Relaxed point defects in AgNi4O8 (I4/m)

Each is one defect in a periodic cell, named by the atoms that it adds and removes. Nearby atoms may have rearranged, and its site needn't be the most stable one. Unless it was free, the lattice is the bulk crystal's, which may come from another functional.

One O vacancy (Ag5Ni20O39, net moment 6.9 μB), relaxed in r2SCAN:
64
Lattice="0 9.3806 0 -9.3806 0 0 4.6903 -4.6903 7.124" pbc="T T T"
O -1.786 1.394 0
Ni -6.055 1.546 0
O -4.207 1.574 0
Ni -1.566 3.284 0
O -7.789 4.211 0
O -1.643 5.092 0
Ni -7.828 6.056 0
O -1.447 7.473 0
O -5.154 7.815 0
Ni -3.322 7.788 0
O -7.601 7.951 0
Ag -0.043 9.309 0
O -3.063 -0.437 1.409
O -6.403 0.43 1.398
Ni -3.086 1.384 1.416
O -6.141 2.81 1.408
O -0.407 3.074 1.412
O -2.837 3.259 1.408
Ag -4.719 4.673 1.421
O -6.558 6.112 1.436
Ni -1.419 6.234 1.428
O 0.404 6.215 1.438
O -3.313 6.526 1.43
Ni -6.312 7.992 1.425
Ni -7.993 3.152 1.468
Ni -3.299 -1.567 2.828
O -5.13 -1.539 2.839
O -1.836 1.427 2.845
Ni -6.115 1.559 2.843
O -4.278 1.584 2.814
Ni -1.578 3.29 2.841
O -1.41 7.505 2.843
O 1.823 -1.411 2.863
Ag -0.02 -0.006 2.858
O 1.391 1.868 2.876
O 1.664 4.304 2.925
O -1.634 5.104 2.851
Ni 1.562 6.091 2.879
O -3.026 -0.386 4.199
Ni -3.128 1.401 4.245
O -3.299 6.558 4.248
Ni -6.268 -1.4 4.283
O -6.324 0.414 4.273
O -6.101 2.815 4.281
Ni 1.391 3.123 4.296
O -0.439 3.151 4.285
O -2.868 3.28 4.261
Ag -4.71 4.685 4.266
O -6.526 6.117 4.279
Ni -1.424 6.249 4.281
O 0.412 6.275 4.31
Ni 1.604 -3.307 5.708
O -1.451 -1.88 5.716
O -5.098 -1.616 5.712
Ni -3.303 -1.539 5.656
O 1.853 -1.431 5.716
Ag -0.028 -0.017 5.703
O -1.867 1.421 5.688
O -4.286 1.524 5.686
Ni 3.271 1.544 5.696
O 1.377 1.835 5.694
Ni -1.622 3.301 5.699
O 1.627 4.253 5.715
O -1.713 5.12 5.726
